Relaxed structures from a DFT study of interstitial F in SiC (P63mc); 4H polytype

They can include metastable forms, forms that only their symmetry keeps from distorting, and reference structures, such as a clean host or a free molecule. Many lattices were held, and may come from another functional. Learned potentials proposed many of the starting structures, and made any amorphous part.

A supercell with the defect (48 C, 1 F and 48 Si atoms, charge +1), relaxed in HSE06:
97
Lattice="9.2337 5.3311 0 -9.2337 5.3311 0 0 5.3311 10.0772" pbc="T T T"
F -1.549 2.281 0.968
C 1.52 2.667 1.892
C -6.157 5.336 1.887
C -3.077 5.328 1.884
C 0 5.328 1.884
C 3.08 5.336 1.886
C 6.17 5.366 1.893
C -4.618 8.004 1.888
C -1.538 8.008 1.89
C 1.541 8.004 1.888
C 4.638 7.998 1.894
C -0.013 10.697 1.892
C -1.538 2.68 2.375
Si -4.622 4.443 2.521
Si 1.546 4.443 2.52
Si 4.622 4.45 2.513
Si -6.155 7.111 2.515
Si -3.079 7.118 2.512
Si 0.003 7.118 2.512
Si 3.079 7.111 2.516
Si -1.538 9.786 2.527
Si 1.536 9.781 2.513
Si -1.538 4.527 2.593
Si 0.078 1.753 2.677
Si 6.082 7.084 2.681
C 1.55 4.432 4.408
C -6.158 7.102 4.407
C -3.076 7.104 4.409
C 0.001 7.104 4.409
C 3.083 7.103 4.409
C -4.612 9.77 4.407
C -1.537 9.779 4.426
C 1.537 9.77 4.407
C 4.608 9.763 4.409
C -1.538 4.449 4.46
C 6.125 7.098 4.52
C 0.034 12.43 4.519
Si -3.1 5.325 5.028
Si 0.024 5.325 5.028
Si 3.084 5.328 5.034
Si -4.624 7.991 5.015
Si -1.538 7.996 5.027
Si 1.547 7.992 5.016
Si 3.074 10.66 5.034
Si -7.669 8.001 5.076
Si 4.593 8.001 5.077
Si 7.696 7.993 5.091
Si -3.086 10.652 5.059
Si 0.01 10.652 5.059
C 0.03 5.311 6.89
C -4.636 7.988 6.896
C 1.558 7.989 6.897
C 6.126 10.642 6.89
C -6.151 10.66 6.925
C -3.082 10.673 6.925
C 0.003 10.672 6.925
C 3.073 10.66 6.925
C -1.54 7.99 6.951
C 4.604 8.001 6.952
C -1.539 13.331 6.96
C 1.552 13.332 6.952
Si -1.54 6.133 7.44
Si 1.545 6.218 7.545
Si -3.14 8.911 7.486
Si 0.059 8.911 7.487
Si 4.61 11.55 7.545
Si -6.154 8.89 7.566
Si 3.075 8.89 7.566
Si 6.145 8.883 7.568
Si -1.54 11.55 7.564
Si -4.624 11.556 7.564
Si 1.545 11.556 7.564
Si 0.01 14.214 7.568
C -1.538 6.136 9.277
C 1.541 6.22 9.442
Si -1.539 7.98 9.406
C -3.113 8.905 9.365
C 0.033 8.905 9.367
C 4.615 11.552 9.442
C -6.144 8.885 9.462
C 3.066 8.885 9.461
C 6.149 8.891 9.462
C -4.615 11.552 9.457
C -1.539 11.555 9.454
C 1.537 11.552 9.457
C 0.006 14.222 9.461
Si 0 5.341 10.052
Si -4.606 7.986 10.07
Si 1.53 7.986 10.069
Si 4.612 7.999 10.076
Si -6.152 10.662 10.075
Si -3.071 10.664 10.062
Si -0.006 10.665 10.063
Si 3.076 10.662 10.075
Si 6.158 10.673 10.052
Si -1.538 13.337 10.076
Si 1.544 13.329 10.076

A supercell with the defect (48 C, 1 F and 48 Si atoms, charge +1), relaxed in PBEsol:
97
Lattice="9.2337 5.3311 0 -9.2337 5.3311 0 0 5.3311 10.0772" pbc="T T T"
Si 4.612 2.668 0
Si -1.538 8.007 -0.001
Si 1.545 7.999 -0.001
F -1.552 2.226 0.964
C 1.522 2.668 1.892
C -6.158 5.338 1.887
C -3.081 5.332 1.883
C 0.004 5.333 1.883
C 3.081 5.338 1.886
C 6.17 5.368 1.893
C -4.618 8.006 1.889
C -1.538 8.01 1.89
C 1.542 8.006 1.889
C 4.637 7.999 1.894
C -0.014 10.699 1.892
C -1.538 2.684 2.376
Si -4.623 4.444 2.52
Si 1.548 4.444 2.519
Si 4.623 4.452 2.513
Si -6.155 7.113 2.516
Si -3.079 7.121 2.513
Si 0.004 7.121 2.513
Si 3.079 7.113 2.517
Si -1.538 9.787 2.529
Si 1.535 9.784 2.513
Si -1.538 4.53 2.579
Si 0.08 1.756 2.678
Si 6.08 7.087 2.682
C 1.553 4.431 4.406
C -6.158 7.102 4.407
C -3.075 7.104 4.41
C 0 7.104 4.41
C 3.083 7.102 4.408
C -4.612 9.77 4.407
C -1.537 9.779 4.428
C 1.537 9.77 4.407
C 4.606 9.762 4.407
C -1.538 4.445 4.453
C 6.123 7.098 4.524
C 0.035 12.43 4.522
Si -3.101 5.323 5.023
Si 0.025 5.323 5.022
Si 3.084 5.329 5.035
Si -4.624 7.992 5.015
Si -1.538 7.996 5.03
Si 1.547 7.992 5.016
Si 3.073 10.66 5.034
Si -7.667 8.002 5.078
Si 4.591 8.002 5.079
Si 7.696 7.992 5.088
Si -3.086 10.651 5.061
Si 0.011 10.652 5.06
C 0.033 5.309 6.886
C -4.638 7.988 6.896
C 1.558 7.988 6.898
C 6.123 10.64 6.886
C -6.15 10.66 6.925
C -3.081 10.674 6.927
C 0.003 10.674 6.927
C 3.072 10.66 6.925
C -1.54 7.99 6.959
C 4.603 8.001 6.953
C -1.539 13.332 6.959
C 1.552 13.333 6.953
Si -1.54 6.128 7.432
Si 1.544 6.218 7.545
Si -3.143 8.913 7.488
Si 0.062 8.913 7.489
Si 4.61 11.549 7.545
Si -6.153 8.891 7.568
Si 3.074 8.891 7.568
Si 6.145 8.883 7.568
Si -4.625 11.557 7.565
Si -1.54 11.551 7.565
Si 1.545 11.557 7.565
Si 0.01 14.214 7.568
C -1.538 6.127 9.271
C 1.54 6.22 9.441
Si -1.539 7.979 9.387
C -3.115 8.907 9.371
C 0.035 8.907 9.374
C 4.616 11.551 9.441
C -6.144 8.885 9.463
C 3.065 8.885 9.462
C 6.148 8.89 9.462
C -4.616 11.552 9.457
C -1.539 11.556 9.455
C 1.537 11.553 9.457
C 0.007 14.221 9.462
Si -0.001 5.34 10.053
Si 1.53 7.986 10.072
Si -6.153 10.663 10.076
Si -3.072 10.666 10.063
Si -0.005 10.666 10.064
Si 3.076 10.663 10.075
Si 6.158 10.672 10.053
Si 4.627 13.317 10.072

A supercell with the defect (48 C, 1 F and 48 Si atoms, charge +1), relaxed in RPBE:
97
Lattice="9.2337 5.3311 0 -9.2337 5.3311 0 0 5.3311 10.0772" pbc="T T T"
Si 4.612 2.667 0
Si 1.545 7.998 -0.001
F -1.552 2.244 0.96
C 1.521 2.668 1.891
C -6.158 5.337 1.887
C -3.08 5.331 1.883
C 0.003 5.332 1.883
C 3.081 5.337 1.886
C 6.17 5.367 1.893
C -4.618 8.005 1.889
C -1.538 8.009 1.89
C 1.542 8.005 1.889
C 4.638 7.999 1.893
C -0.014 10.698 1.892
C -1.538 2.689 2.393
Si -4.623 4.443 2.52
Si 1.547 4.443 2.519
Si 4.623 4.452 2.513
Si -6.156 7.112 2.515
Si -3.079 7.12 2.513
Si 0.004 7.12 2.513
Si 3.08 7.113 2.516
Si -1.538 9.787 2.529
Si 1.535 9.783 2.513
Si -1.538 4.534 2.587
Si 0.079 1.755 2.678
Si 6.08 7.086 2.682
C 1.552 4.431 4.406
C -6.158 7.102 4.406
C -3.076 7.104 4.41
C 0.001 7.104 4.41
C 3.083 7.102 4.408
C -4.612 9.77 4.407
C -1.538 9.779 4.428
C 1.537 9.77 4.407
C 4.606 9.762 4.406
C -1.538 4.448 4.458
C 6.123 7.098 4.524
C 0.035 12.43 4.523
Si -3.102 5.324 5.024
Si 0.026 5.324 5.024
Si 3.084 5.329 5.035
Si -4.625 7.992 5.014
Si -1.538 7.996 5.03
Si 1.548 7.992 5.015
Si 3.073 10.66 5.034
Si -7.667 8.002 5.077
Si 4.591 8.002 5.078
Si 7.696 7.993 5.09
Si -3.087 10.651 5.06
Si 0.011 10.652 5.059
C 0.034 5.309 6.887
C -4.638 7.987 6.895
C 1.559 7.988 6.897
C 6.122 10.64 6.887
C -6.15 10.66 6.925
C -3.081 10.675 6.927
C 0.003 10.675 6.926
C 3.072 10.66 6.925
C -1.54 7.99 6.959
C 4.603 8.001 6.953
C -1.539 13.332 6.961
C 1.552 13.333 6.953
Si -1.54 6.127 7.433
Si 1.545 6.218 7.546
Si -3.144 8.914 7.487
Si 0.063 8.914 7.488
Si 4.609 11.549 7.545
Si -6.153 8.89 7.568
Si 3.074 8.89 7.568
Si 6.144 8.882 7.569
Si -4.625 11.557 7.565
Si -1.54 11.551 7.565
Si 1.545 11.557 7.565
Si 0.01 14.214 7.569
C -1.538 6.124 9.271
C 1.54 6.22 9.442
Si -1.539 7.979 9.377
C -3.117 8.908 9.368
C 0.037 8.908 9.37
C 4.615 11.551 9.441
C -6.144 8.885 9.463
C 3.066 8.885 9.462
C 6.148 8.889 9.463
C -4.616 11.552 9.458
C -1.539 11.556 9.455
C 1.537 11.552 9.458
C 0.007 14.22 9.462
Si -0.001 5.34 10.052
Si -4.606 7.986 10.071
Si 1.53 7.986 10.07
Si -6.153 10.662 10.075
Si -3.072 10.665 10.063
Si -0.005 10.665 10.063
Si 3.076 10.663 10.075
Si 6.158 10.671 10.053
Si -1.538 13.337 10.076

A supercell with the defect (48 C, 1 F and 48 Si atoms, charge +1), relaxed in r2SCAN:
97
Lattice="9.2337 5.3311 0 -9.2337 5.3311 0 0 5.3311 10.0772" pbc="T T T"
Si 4.611 2.666 -0.001
Si 1.546 7.997 -0.001
F -1.55 2.267 0.961
C 1.52 2.667 1.893
C -6.157 5.335 1.886
C -3.078 5.329 1.884
C 0.002 5.329 1.884
C 3.081 5.335 1.886
C 6.171 5.368 1.892
C -4.618 8.004 1.887
C -1.538 8.009 1.889
C 1.543 8.004 1.888
C 4.638 7.998 1.895
C -0.014 10.698 1.892
C -1.538 2.686 2.389
Si -4.623 4.442 2.521
Si 1.548 4.442 2.52
Si 4.624 4.45 2.512
Si -6.155 7.11 2.516
Si -3.079 7.119 2.511
Si 0.005 7.119 2.512
Si 3.08 7.11 2.517
Si -1.537 9.788 2.527
Si 1.536 9.781 2.512
Si -1.537 4.531 2.59
Si 0.077 1.755 2.677
Si 6.083 7.086 2.681
C 1.55 4.432 4.408
C -6.158 7.102 4.408
C -3.077 7.105 4.409
C 0.002 7.105 4.409
C 3.083 7.102 4.409
C -4.613 9.77 4.407
C -1.538 9.78 4.426
C 1.538 9.77 4.407
C 4.608 9.763 4.408
C -1.538 4.45 4.459
C 6.124 7.098 4.521
C 0.034 12.43 4.519
Si -3.101 5.326 5.027
Si 0.024 5.326 5.027
Si 3.084 5.328 5.035
Si -4.626 7.992 5.014
Si -1.538 7.997 5.026
Si 1.548 7.992 5.016
Si 3.073 10.659 5.034
Si -7.669 8.002 5.077
Si 4.593 8.002 5.078
Si 7.695 7.994 5.093
Si -3.087 10.652 5.059
Si 0.011 10.652 5.059
C 0.03 5.311 6.889
C -4.636 7.989 6.896
C 1.557 7.989 6.897
C 6.125 10.642 6.889
C -6.151 10.66 6.925
C -3.083 10.672 6.925
C 0.004 10.672 6.925
C 3.073 10.66 6.925
C -1.54 7.991 6.952
C 4.602 8.001 6.952
C -1.539 13.33 6.96
C 1.553 13.332 6.952
Si -1.54 6.134 7.439
Si 1.544 6.219 7.545
Si -3.141 8.912 7.488
Si 0.06 8.912 7.489
Si 4.609 11.55 7.544
Si -6.152 8.89 7.566
Si 3.073 8.89 7.566
Si 6.143 8.883 7.567
Si -1.54 11.548 7.563
Si -4.626 11.557 7.564
Si 1.546 11.557 7.564
Si 0.011 14.213 7.567
C -1.538 6.133 9.274
C 1.54 6.22 9.442
Si -1.539 7.979 9.404
C -3.113 8.905 9.366
C 0.033 8.905 9.369
C 4.615 11.551 9.442
C -6.144 8.884 9.462
C 3.065 8.884 9.461
C 6.148 8.89 9.462
C -4.615 11.551 9.457
C -1.539 11.555 9.453
C 1.537 11.551 9.457
C 0.007 14.221 9.461
Si -0.001 5.341 10.05
Si 1.529 7.985 10.071
Si -6.152 10.66 10.075
Si -3.07 10.664 10.062
Si -0.007 10.664 10.063
Si 3.075 10.661 10.075
Si 6.158 10.672 10.051
Si -1.538 13.337 10.076
Si 4.628 13.316 10.072
